Relaxed structures from a DFT study of the reaction Si-H + HF → Si-F + H2 of one molecule with one Si-H bond in hydrogenated amorphous silicon, with 10% H (modelled as H12Si108)

They can include metastable forms, forms that only their symmetry keeps from distorting, and reference structures, such as a clean host or a free molecule. Many lattices were held, and may come from another functional. Learned potentials proposed many of the starting structures, and made any amorphous part.

A cell of the film with the gas or its products, at a minimum along the reaction's path (1 F, 13 H and 108 Si atoms), relaxed in r2SCAN+rVV10:
122
Lattice="13.0923 -0.1068 0.4186 -0.1023 13.1515 -0.1951 0.4196 -0.1973 13.6696" pbc="T T T"
H 2.512 1.515 0.058
Si 6.397 7.05 0.107
H 3.513 3.239 0.319
Si 9.2 2.591 0.436
Si 2.088 5.933 0.369
H 6.936 0.411 0.455
Si 12.299 4.643 0.603
Si 4.525 8.441 0.648
Si 8.845 10.097 0.573
Si 4.957 10.745 0.673
Si 9.526 12.248 1.137
Si 5.894 4.999 1.348
Si 11.374 2.635 1.391
Si 3.595 4.299 1.367
Si 0.172 6.271 1.714
Si 3.11 11.713 1.726
Si 11.787 12.289 1.744
Si 7.868 3.811 1.904
Si 6.854 10.537 1.852
Si 9.309 5.722 2.048
Si 7.824 7.476 1.993
Si 12.933 10.143 1.96
Si 9.682 8.881 2.355
Si 11.9 8.135 2.618
Si 4.324 7.881 2.928
Si 8.086 12.116 2.928
Si 1.471 10.74 3.138
Si 3.323 0.594 3.166
Si 6.117 6.447 3.179
Si 2.83 2.986 3.309
Si 11.693 2.509 3.725
Si 5.854 9.453 3.728
Si 0.783 5.943 3.987
Si 1.222 12.924 3.985
Si 12.143 0.183 4.066
Si 7.799 2.892 4.093
Si 9.281 10.478 4.088
Si 0.611 3.575 4.229
Si 10.029 5.942 4.363
Si 7.37 0.617 4.514
Si 2.752 7.298 4.569
Si 5.052 0.093 4.829
Si 11.985 7.232 4.804
Si 9.925 3.659 4.882
Si 1.603 9.293 5.002
Si 7.725 9.123 5.182
Si 4.925 10.974 5.281
Si 10.645 11.999 5.269
Si 3.837 3.276 5.422
Si 6.367 6.062 5.468
Si 6.202 3.772 5.558
Si 8.513 7.047 5.888
Si 1.99 12.756 6.167
Si 8.794 0.003 6.303
Si 4.314 6.803 6.422
Si 2.885 10.622 6.387
Si 3.896 1.169 6.54
Si 12.667 8.703 6.53
Si 6.43 10.119 6.844
Si 12.927 3.3 6.949
Si 10.561 3.483 7.112
Si 3.142 4.835 7.067
Si 11.637 10.823 7.054
Si 8.977 1.862 7.715
Si 6.957 3.179 7.699
Si 7.919 11.63 7.706
Si 0.891 5.175 7.779
Si 13.225 12.403 7.902
Si 5.453 8.291 8.004
Si 9.226 7.848 8.128
Si 9.672 10.207 8.273
Si 5.171 1.856 8.401
Si 13.021 7.207 8.402
Si 13.069 1.518 8.454
Si 2.469 10.122 8.695
H 4.532 6.162 8.831
Si 3.627 3.493 8.944
H 7.5 12.467 8.86
Si 10.287 4.651 9.157
Si 7.247 7.192 9.251
H 5.319 12.007 9.364
H 5.484 0.876 9.468
Si 1.653 2.388 9.483
Si 6.809 4.868 9.496
Si 10.923 6.855 9.48
Si 1.067 11.82 9.484
Si 1.355 8.218 9.618
Si 4.31 9.234 9.767
Si 9.206 1.529 9.997
Si 4.509 5.352 10.109
Si 11.545 1.504 10.219
Si 0.753 4.449 10.152
Si 5.636 10.997 10.408
H 3.691 0.27 10.503
Si 10.015 10.711 10.528
H 7.108 10.768 10.464
Si 8.579 3.807 10.563
Si 2.231 0.513 10.702
Si 11.63 3.702 10.835
Si 3.331 7.376 10.825
Si 12.296 10.996 11.112
Si 9.304 12.876 11.313
Si 7.339 7.834 11.609
H 6.28 8.883 11.772
Si 13.064 8.904 11.847
Si 11.128 7.487 11.907
Si 11.73 -0.014 12.051
Si 9.348 9.007 12.062
F 6.144 2.327 12.165
H 5.795 1.485 12.404
Si 9.92 4.01 12.448
Si 1.482 4.412 12.404
Si 4.825 11.716 12.439
H 2.123 3.064 12.478
H 5.229 0.017 12.911
Si 1.929 0.497 12.988
Si 3.05 7.776 13.111
Si 1.411 9.477 13.237
Si 2.607 11.509 13.203
Si 8.774 0.283 13.643
Si 10.887 5.752 13.61
Si 12.814 0.597 14.032

A cell of the film with the gas or its products, at a minimum along the reaction's path (1 F, 13 H and 108 Si atoms), relaxed in r2SCAN+rVV10:
122
Lattice="13.0923 -0.1068 0.4186 -0.1023 13.1515 -0.1951 0.4196 -0.1973 13.6696" pbc="T T T"
H 3.525 3.259 0.265
Si 2.087 5.943 0.326
H 6.985 0.321 0.404
Si 9.198 2.587 0.392
Si 8.852 10.1 0.529
Si 12.297 4.647 0.558
Si 4.523 8.461 0.6
Si 4.966 10.768 0.619
Si 9.55 12.243 1.095
H 5.361 1.539 1.185
Si 11.377 2.634 1.34
Si 3.599 4.314 1.319
Si 5.895 5.024 1.307
Si 0.17 6.276 1.668
Si 3.112 11.73 1.67
Si 11.801 12.288 1.703
H 5.607 1.842 1.824
Si 6.858 10.541 1.805
Si 7.873 3.828 1.855
Si 12.941 10.146 1.918
Si 9.311 5.736 2.001
Si 7.826 7.491 1.952
Si 9.686 8.889 2.315
Si 11.903 8.143 2.577
Si 4.322 7.899 2.88
Si 8.089 12.125 2.874
Si 3.284 0.596 3.133
Si 6.117 6.467 3.138
Si 1.48 10.748 3.092
Si 2.822 2.988 3.259
Si 11.693 2.513 3.676
Si 5.853 9.465 3.683
Si 0.781 5.949 3.941
Si 12.135 0.186 4.023
Si 7.798 2.901 4.044
Si 9.277 10.486 4.044
Si 1.203 12.922 3.954
Si 0.609 3.582 4.18
Si 10.03 5.95 4.317
Si 7.364 0.624 4.46
Si 2.752 7.304 4.521
Si 5.043 0.1 4.778
Si 9.925 3.666 4.831
Si 11.986 7.238 4.761
Si 1.605 9.298 4.955
Si 7.721 9.131 5.138
Si 4.924 10.984 5.237
Si 10.637 12.006 5.224
Si 3.833 3.28 5.373
Si 6.365 6.07 5.423
Si 6.198 3.78 5.507
Si 8.512 7.053 5.841
Si 1.987 12.757 6.129
Si 8.786 0.009 6.253
Si 2.886 10.624 6.343
Si 4.31 6.812 6.375
Si 3.892 1.172 6.494
Si 12.668 8.712 6.483
Si 6.428 10.126 6.8
Si 12.926 3.306 6.9
Si 3.139 4.844 7.013
Si 11.635 10.83 7.006
Si 10.56 3.487 7.062
Si 6.957 3.185 7.647
Si 8.975 1.867 7.664
Si 0.889 5.182 7.73
Si 7.917 11.638 7.66
Si 13.222 12.406 7.863
Si 5.451 8.298 7.96
Si 9.224 7.853 8.079
Si 9.671 10.212 8.223
Si 13.074 1.524 8.403
Si 5.17 1.864 8.352
Si 13.02 7.213 8.354
Si 2.467 10.126 8.649
H 4.54 6.167 8.778
H 7.501 12.475 8.814
Si 3.624 3.501 8.887
Si 10.291 4.654 9.109
Si 7.247 7.201 9.207
H 5.318 12.002 9.304
H 5.484 0.902 9.437
Si 1.655 2.393 9.435
Si 6.81 4.874 9.445
Si 10.921 6.86 9.432
Si 1.068 11.825 9.443
Si 1.353 8.222 9.571
Si 4.305 9.237 9.724
Si 9.214 1.53 9.945
Si 0.758 4.455 10.104
Si 4.506 5.359 10.055
Si 11.553 1.513 10.17
H 3.689 0.262 10.44
H 7.111 10.763 10.399
Si 5.639 10.998 10.353
Si 8.583 3.81 10.515
Si 10.022 10.71 10.476
Si 2.236 0.519 10.657
Si 11.634 3.709 10.789
Si 3.327 7.379 10.779
Si 12.299 10.995 11.063
Si 9.32 12.874 11.257
Si 7.341 7.843 11.564
H 6.283 8.895 11.724
Si 13.063 8.904 11.801
Si 11.127 7.489 11.858
Si 11.741 -0.011 11.995
Si 9.352 9.013 12.016
H 2.119 3.073 12.432
Si 9.924 4.009 12.404
Si 1.482 4.423 12.359
Si 4.826 11.733 12.378
F 5.27 0.17 12.767
Si 1.937 0.507 12.945
Si 3.05 7.784 13.064
Si 2.607 11.509 13.143
Si 1.408 9.481 13.19
Si 8.804 0.263 13.59
Si 10.886 5.757 13.564
H 2.91 1.341 13.704
Si 6.816 6.874 13.735
Si 12.819 0.592 13.983

A cell of the film after the reaction, with the volatile product taken out (1 F, 11 H and 108 Si atoms), relaxed in r2SCAN+rVV10:
120
Lattice="13.0923 -0.1068 0.4186 -0.1023 13.1515 -0.1951 0.4196 -0.1973 13.6696" pbc="T T T"
H 3.527 3.246 0.268
Si 2.092 5.939 0.323
Si 9.21 2.594 0.395
H 6.954 0.412 0.456
Si 8.85 10.102 0.532
Si 12.302 4.649 0.557
Si 4.526 8.456 0.598
Si 4.971 10.762 0.614
Si 9.537 12.25 1.097
Si 11.386 2.637 1.344
Si 3.6 4.305 1.319
Si 5.897 5.01 1.312
Si 0.177 6.276 1.668
Si 3.117 11.725 1.664
Si 11.793 12.291 1.703
Si 6.857 10.538 1.808
Si 7.874 3.818 1.859
Si 7.828 7.485 1.95
Si 12.938 10.149 1.916
Si 9.312 5.73 2.004
Si 9.688 8.886 2.313
Si 11.906 8.142 2.575
Si 4.324 7.893 2.879
Si 8.089 12.119 2.881
Si 3.322 0.599 3.115
Si 6.119 6.461 3.137
Si 1.482 10.749 3.087
Si 2.831 2.987 3.26
Si 11.697 2.514 3.68
Si 5.855 9.459 3.685
Si 0.786 5.948 3.941
Si 1.225 12.929 3.94
Si 12.146 0.187 4.022
Si 7.8 2.896 4.047
Si 9.282 10.482 4.045
Si 0.614 3.58 4.183
Si 10.031 5.947 4.32
Si 7.37 0.621 4.466
Si 2.753 7.306 4.521
Si 5.052 0.098 4.78
Si 9.926 3.663 4.835
Si 11.988 7.236 4.759
Si 1.605 9.301 4.953
Si 7.725 9.128 5.139
Si 4.925 10.98 5.237
Si 10.645 12.004 5.224
Si 3.837 3.28 5.374
Si 6.367 6.069 5.424
Si 6.202 3.778 5.51
Si 8.513 7.051 5.844
Si 1.99 12.761 6.122
Si 8.794 0.008 6.256
Si 2.885 10.626 6.342
Si 4.311 6.811 6.375
Si 3.897 1.172 6.492
Si 12.669 8.709 6.483
Si 6.43 10.125 6.8
Si 12.926 3.304 6.903
Si 3.138 4.843 7.012
Si 11.636 10.827 7.009
Si 10.559 3.485 7.067
Si 8.975 1.865 7.671
Si 6.957 3.184 7.651
Si 0.889 5.181 7.731
Si 7.919 11.637 7.66
Si 13.224 12.407 7.856
Si 5.45 8.298 7.96
Si 9.224 7.853 8.083
Si 9.671 10.213 8.229
Si 13.067 1.522 8.407
Si 5.17 1.863 8.353
Si 13.018 7.212 8.355
Si 2.463 10.128 8.649
H 4.538 6.167 8.778
H 7.501 12.475 8.813
Si 3.623 3.5 8.885
Si 10.29 4.653 9.112
Si 7.246 7.2 9.208
H 5.319 11.999 9.3
H 5.482 0.9 9.438
Si 1.654 2.39 9.434
Si 6.809 4.874 9.447
Si 10.92 6.859 9.435
Si 1.062 11.826 9.44
Si 1.35 8.223 9.571
Si 4.302 9.237 9.723
Si 9.206 1.528 9.953
Si 0.757 4.452 10.104
Si 4.503 5.358 10.055
Si 11.545 1.507 10.176
H 3.687 0.259 10.44
H 7.109 10.755 10.393
Si 5.639 10.996 10.351
Si 8.582 3.811 10.519
Si 10.011 10.717 10.484
Si 2.234 0.517 10.656
Si 11.633 3.704 10.79
Si 3.324 7.379 10.778
Si 12.292 10.999 11.065
Si 9.299 12.88 11.279
Si 7.339 7.84 11.566
H 6.279 8.888 11.727
Si 13.06 8.909 11.801
Si 11.126 7.491 11.861
Si 11.726 -0.013 12.008
Si 9.348 9.012 12.019
H 2.121 3.07 12.431
Si 9.926 4.013 12.405
Si 1.484 4.419 12.357
Si 4.831 11.737 12.376
F 5.274 0.171 12.763
Si 1.936 0.505 12.943
Si 3.049 7.783 13.064
Si 2.611 11.508 13.14
Si 1.409 9.482 13.189
Si 8.775 0.285 13.613
Si 10.889 5.758 13.567
H 2.909 1.339 13.701
Si 6.817 6.863 13.735
Si 12.82 0.593 13.985

A cell of the film with the gas or its products, at a minimum along the reaction's path (1 F, 13 H and 108 Si atoms), relaxed in r2SCAN+rVV10:
122
Lattice="13.5731 0.2809 -0.1255 0.2768 13.2642 -0.0296 -0.1275 -0.0315 12.9481" pbc="T T T"
Si 12.775 11.528 0.028
Si 0.379 1.548 0.1
Si 2.968 10.097 0.108
H 12.335 10.114 0.127
H 11.332 1.039 0.218
Si 1.561 3.488 0.364
Si 7.293 3.368 0.479
Si 10.81 2.37 0.64
H 12.513 7.83 0.554
H 11.932 3.341 0.693
Si 8.789 8.653 1.063
Si 0.321 7.289 1.173
Si 6.87 7.253 1.15
Si 9.047 12.754 1.194
Si 3.407 2.305 1.281
Si 7.142 1.162 1.402
Si 7.675 10.76 1.353
H 11.923 5.709 1.843
Si 0.907 5.135 1.896
Si 3.16 5.771 1.898
Si 7.459 5.097 1.994
Si 2.958 11.325 2.149
Si 12.8 12.332 2.231
Si 0.204 0.78 2.39
Si 2.612 0.453 2.515
F 11.684 9.268 2.47
H 9.958 10.746 2.533
Si 10.369 8.355 2.822
Si 10.453 2.053 2.879
Si 10.566 12.994 2.928
Si 3.967 3.895 2.95
Si 1.126 8.504 3.005
Si 11.212 6.198 3.055
Si 5.727 8.069 3.092
Si 3.383 7.632 3.242
H 10.048 10.673 3.279
Si 0.941 10.792 3.311
Si 6.569 10.242 3.409
Si 9.275 5.136 3.524
Si 6.54 0.757 3.63
Si 5.997 4.567 3.743
Si 12.615 2.445 3.787
Si 4.467 11.047 3.904
Si 0.339 4.145 4.051
Si 4.332 0.092 4.191
Si 9.102 3.019 4.494
Si 8.803 12.82 4.571
Si 6.82 2.738 4.829
Si 6.367 6.612 4.833
Si 2.577 4.063 4.882
Si 12.622 6.103 4.936
Si 0.613 7.493 5.012
Si 9.592 8.852 5.014
Si 2.714 6.514 5.234
Si 8.652 6.66 5.161
Si 7.995 10.632 5.256
Si 1.213 11.077 5.658
Si 9.644 1.202 5.9
Si 11.99 1.456 5.889
Si 3.481 10.36 5.933
Si 4.45 0.654 6.452
Si 11.393 8.979 6.58
Si 0.158 9.153 6.582
Si 3.062 2.589 6.69
Si 3.58 8.099 6.713
Si 0.381 13.025 6.781
Si 5.61 7.148 6.93
Si 11.664 6.673 7.04
Si 6.207 2.145 7.073
Si 9.446 5.929 7.204
Si 6.884 10.76 7.417
Si 4.639 11.731 7.479
Si 1.388 1.517 7.816
Si 8.417 1.807 7.792
Si 11.588 2.619 7.929
Si 4.542 3.401 8.29
Si 9.58 3.803 8.286
Si 6.612 8.633 8.389
Si 4.827 5.712 8.626
Si 8.741 7.69 8.592
Si 10.267 9.529 8.557
Si 0.924 8.44 8.783
Si 8.662 11.28 8.882
Si 13.458 12.713 8.865
Si 3.202 7.573 8.957
Si -0.006 2.85 9.141
Si 12.824 7.125 9.106
Si 8.967 0.269 9.448
Si 3.345 11.551 9.473
Si 11.31 0.833 9.551
Si 1.696 0.2 9.684
Si 1.137 10.587 9.744
Si 0.304 4.945 10.117
Si 4.993 8.553 10.248
Si 11.374 8.596 10.414
Si 9.792 4.54 10.527
Si 6.395 5.58 10.458
Si 3.974 2.934 10.591
Si 8.547 6.5 10.562
Si 7.621 1.424 11.035
Si 12.541 2.228 10.993
H 12.385 9.466 11.074
Si 8.359 10.438 11.062
Si 6.19 3.404 11.242
Si 12.017 4.512 11.24
H 1.228 8.185 11.273
Si 4.421 10.516 11.34
Si 2.304 4.497 11.392
Si 9.338 8.346 11.734
H 9.503 11.194 11.668
Si 1.824 0.193 11.979
Si 5.483 7.012 12.033
Si 1.17 11.273 12.018
Si 9.025 2.956 12.12
H 11.677 12.205 12.089
Si 3.938 1.191 12.19
Si 6.479 11.187 12.256
Si 6.077 0.247 12.409
H 11.996 5.109 12.608
Si 3.363 6.227 12.587
Si 1.843 7.965 12.628
H 9.522 12.778 12.782

A cell of the film after the reaction, with the volatile product taken out (1 F, 11 H and 108 Si atoms), relaxed in r2SCAN+rVV10:
120
Lattice="13.5731 0.2809 -0.1255 0.2768 13.2642 -0.0296 -0.1275 -0.0315 12.9481" pbc="T T T"
H 9.677 12.747 -0.111
Si 0.375 1.547 0.142
Si 2.967 10.1 0.147
Si 12.784 11.521 0.06
H 11.34 1.01 0.217
H 12.364 10.103 0.151
Si 1.551 3.491 0.401
Si 7.295 3.35 0.523
H 12.49 7.89 0.642
Si 10.795 2.318 0.675
H 11.896 3.314 0.768
Si 8.75 8.659 1.087
Si 6.847 7.245 1.192
Si 0.304 7.309 1.222
Si 9.064 12.688 1.243
Si 3.4 2.312 1.321
Si 7.174 1.131 1.442
Si 7.653 10.75 1.402
Si 0.884 5.142 1.926
Si 3.141 5.77 1.938
H 11.917 5.875 1.881
Si 7.456 5.091 2.03
Si 2.958 11.325 2.187
Si 12.814 12.313 2.265
Si 0.204 0.774 2.433
F 11.467 9.581 2.486
Si 2.615 0.454 2.552
Si 10.43 1.93 2.907
Si 10.301 8.499 2.857
Si 3.953 3.899 2.994
Si 10.569 12.852 2.983
Si 11.192 6.339 3.094
Si 5.712 8.06 3.137
Si 1.122 8.506 3.057
Si 3.37 7.624 3.288
Si 0.949 10.791 3.356
Si 9.303 5.149 3.528
Si 6.551 10.232 3.455
Si 6.56 0.743 3.67
Si 12.587 2.426 3.816
Si 5.993 4.56 3.781
Si 4.457 11.047 3.947
Si 0.292 4.148 4.073
Si 4.342 0.092 4.226
Si 9.123 3.006 4.492
Si 8.811 12.776 4.628
Si 6.838 2.735 4.859
Si 2.542 4.061 4.913
Si 6.366 6.602 4.873
Si 12.601 6.126 4.967
Si 0.608 7.498 5.064
Si 9.568 8.901 5.055
Si 8.658 6.664 5.173
Si 2.702 6.507 5.279
Si 7.955 10.63 5.316
Si 1.209 11.081 5.702
Si 9.641 1.194 5.929
Si 11.983 1.451 5.928
Si 3.473 10.358 5.976
Si 4.444 0.659 6.485
Si 11.381 8.994 6.616
Si 0.148 9.162 6.627
Si 3.052 2.593 6.723
Si 3.577 8.094 6.752
Si 0.379 13.03 6.823
Si 5.608 7.144 6.969
Si 6.204 2.147 7.102
Si 11.652 6.688 7.075
Si 9.437 5.938 7.231
Si 6.858 10.762 7.47
Si 4.624 11.738 7.52
Si 8.412 1.806 7.82
Si 1.384 1.522 7.859
Si 11.581 2.62 7.965
Si 4.537 3.402 8.322
Si 9.573 3.807 8.314
Si 6.598 8.632 8.435
Si 8.728 7.69 8.629
Si 10.251 9.533 8.594
Si 4.821 5.711 8.666
Si 0.916 8.443 8.825
Si 8.646 11.282 8.92
Si 13.454 12.718 8.907
Si 3.193 7.572 8.997
Si 12.813 7.129 9.143
Si -0.016 2.853 9.18
Si 8.959 0.269 9.48
Si 3.336 11.556 9.513
Si 11.302 0.834 9.589
Si 1.691 0.206 9.727
Si 1.131 10.591 9.785
Si 0.287 4.947 10.162
Si 4.981 8.551 10.29
Si 11.363 8.601 10.449
Si 6.385 5.578 10.504
Si 3.97 2.936 10.628
Si 9.782 4.534 10.561
Si 8.537 6.496 10.6
Si 12.537 2.227 11.033
Si 7.613 1.42 11.068
H 12.372 9.472 11.107
Si 8.345 10.435 11.097
Si 6.187 3.399 11.285
Si 12.003 4.506 11.285
H 1.207 8.194 11.317
Si 2.294 4.498 11.428
Si 4.416 10.518 11.375
H 9.497 11.187 11.693
Si 9.326 8.347 11.767
Si 1.826 0.2 12.021
Si 5.464 7.009 12.074
Si 1.175 11.282 12.055
H 11.68 12.193 12.124
Si 3.94 1.196 12.234
Si 9.022 2.942 12.156
Si 6.47 11.187 12.297
Si 6.078 0.244 12.451
Si 3.34 6.232 12.626
H 11.97 5.089 12.66
Si 1.825 7.976 12.671
